Relaxed structures from a DFT study of gaseous GeHCl2; name: dichlorogermyl radical

They can include metastable forms and fragments. An ion may have rearranged or come apart. Learned potentials proposed many of the starting structures.

The cation of GeHCl2 (2 Cl, 1 Ge and 1 H atoms, charge +1, singlet), relaxed in ωB97X-D3(BJ):
4
pbc="F F F"
Ge 0.037 -0.089 -0.114
H 0.415 -0.996 -1.267
Cl 0.263 1.933 -0.241
Cl -0.715 -0.847 1.622

The anion of GeHCl2 (2 Cl, 1 Ge and 1 H atoms, charge -1, singlet), relaxed in ωB97X-D3(BJ):
4
pbc="F F F"
Ge -0.607 -0.162 -0.545
H 0.799 -0.857 -0.875
Cl 0.377 1.912 -0.234
Cl -0.569 -0.892 1.653
